Relaxed structures: monolayer PdSe2 on W(100)

The learned potential PET-MAD placed the sheet on the contact. DFT then relaxed the sheet and the contact's outer planes.

The sheet on a slab of the contact (Pd8Se16W91), relaxed in r2SCAN+rVV10:
115
Lattice="11.2831 0 0 0 11.6931 0 0 0 27.793" pbc="T T F"
W 0 0 7.049
W 4.34 0.899 7.049
W 8.679 1.799 7.049
W 1.736 2.698 7.049
W 6.076 3.598 7.049
W 10.415 4.497 7.049
W 3.472 5.397 7.049
W 7.811 6.296 7.049
W 0.868 7.196 7.049
W 5.208 8.095 7.049
W 9.547 8.995 7.049
W 2.604 9.894 7.049
W 6.944 10.794 7.049
W 2.17 0.45 8.423
W 6.51 1.349 8.423
W 10.849 2.249 8.423
W 3.906 3.148 8.423
W 8.245 4.048 8.423
W 1.302 4.947 8.423
W 5.642 5.847 8.423
W 9.981 6.746 8.423
W 3.038 7.646 8.423
W 7.377 8.545 8.423
W 0.434 9.444 8.423
W 4.774 10.344 8.423
W 9.113 11.243 8.423
W 0 0 10.041
W 4.34 0.899 10.041
W 8.679 1.799 10.041
W 1.736 2.698 10.041
W 6.076 3.598 10.041
W 10.415 4.497 10.041
W 3.472 5.397 10.041
W 7.811 6.296 10.041
W 0.868 7.196 10.041
W 5.208 8.095 10.041
W 9.547 8.995 10.041
W 2.604 9.894 10.041
W 6.944 10.794 10.041
W 2.17 0.45 11.591
W 6.51 1.349 11.591
W 10.849 2.249 11.591
W 3.906 3.148 11.591
W 8.245 4.048 11.591
W 1.302 4.947 11.591
W 5.642 5.847 11.591
W 9.981 6.746 11.591
W 3.038 7.646 11.591
W 7.377 8.545 11.591
W 0.434 9.444 11.591
W 4.774 10.344 11.591
W 9.113 11.243 11.591
W 0 0 13.159
W 4.34 0.899 13.159
W 8.679 1.799 13.159
W 1.736 2.698 13.159
W 6.076 3.598 13.159
W 10.415 4.497 13.159
W 3.472 5.397 13.159
W 7.811 6.296 13.159
W 0.868 7.196 13.159
W 5.208 8.095 13.159
W 9.547 8.995 13.159
W 2.604 9.894 13.159
W 6.944 10.794 13.159
W 4.779 10.361 14.648
W 2.17 0.443 14.736
W 6.496 1.341 14.686
W 10.853 2.27 14.709
W 3.918 3.159 14.7
W 5.682 5.882 14.733
W 9.94 6.688 14.705
W 0.496 9.43 14.72
W 9.087 11.226 14.713
W 8.235 4.05 14.768
W 1.321 4.954 14.774
W 3.056 7.607 14.768
W 7.375 8.581 14.755
W 11.198 0.036 16.172
W 8.598 1.737 16.25
W 5.998 3.501 16.225
W 3.668 5.302 16.248
W 7.75 6.333 16.223
W 9.742 8.917 16.201
W 2.799 9.888 16.218
W 1.86 2.629 16.272
W 10.478 4.414 16.32
W 0.625 7.197 16.271
W 4.347 0.933 16.394
W 5.178 8.338 16.367
W 6.671 10.941 16.362
Se 9.033 11.073 17.487
Se 10.903 2.157 17.588
Pd 7.558 8.64 17.599
Pd 8.136 4.127 17.694
Pd 1.472 5.042 17.695
Pd 2.919 7.509 17.67
Pd 2.003 0.194 17.813
Se 6.485 1.514 17.833
Pd 0.745 9.604 17.902
Se 4.639 10.599 18
Se 4.87 4.413 18.289
Se 3.176 2.297 18.382
Se 10.463 7.827 18.355
Se 7.501 6.322 18.787
Se 10.355 4.964 18.879
Se 5.417 7.812 18.953
Pd 9.862 1.113 19.624
Pd 6.482 10.039 19.611
Se 2.348 6.093 19.794
Se 0.598 11.34 19.752
Se 2.035 8.448 19.885
Se 8.827 3.252 20.017
Se 8.041 0.009 20.944
Se 8.304 9.42 21.034
